Relaxed crystal structures

CuPSe (Pbcn), relaxed in r2SCAN:
{"group": "Pbcn", "cell": {"a": 11.591, "b": 6.501, "c": 6.153}, "sites": [["Cu", "8d", 0.1548, 0.6623, 0.0745], ["P", "8d", -0.0112, 0.1596, 0.0629], ["Se", "8d", 0.161, 0.3039, 0.9643]]}

CuPS (Pbcn), relaxed in r2SCAN:
{"group": "Pbcn", "cell": {"a": 11.107, "b": 6.299, "c": 11.854}, "sites": [["Cu", "8d", 0.1619, 0.8064, 0.167], ["Cu", "8d", 0.1591, 0.4899, 0.9169], ["P", "8d", 0.0092, -0.0192, 0.095], ["P", "8d", 0.9926, 0.3223, 0.1521], ["S", "8d", 0.1618, 0.457, 0.1105], ["S", "8d", 0.1627, 0.8626, 0.36]]}

CuPS (Pna21), relaxed in r2SCAN:
{"group": "Pna2_1", "cell": {"a": 7.28, "b": 10.942, "c": 5.166}, "sites": [["Cu", "4a", 0.864, 0.255, 0], ["Cu", "4a", 0.6309, 0.0816, 0.5058], ["P", "4a", 0.1134, 0.0793, 0.4984], ["P", "4a", 0.8682, 0.0869, 0.2408], ["S", "4a", 0.1165, 0.2377, 0.7258], ["S", "4a", 0.3608, 0.0781, 0.283]]}

CuPS (P213), relaxed in r2SCAN:
{"group": "P2_13", "cell": {"a": 5.749}, "sites": [["Cu", "4a", -0.0089, -0.0089, -0.0089], ["P", "4a", 0.398, 0.398, 0.398], ["S", "4a", 0.6053, 0.6053, 0.6053]]}
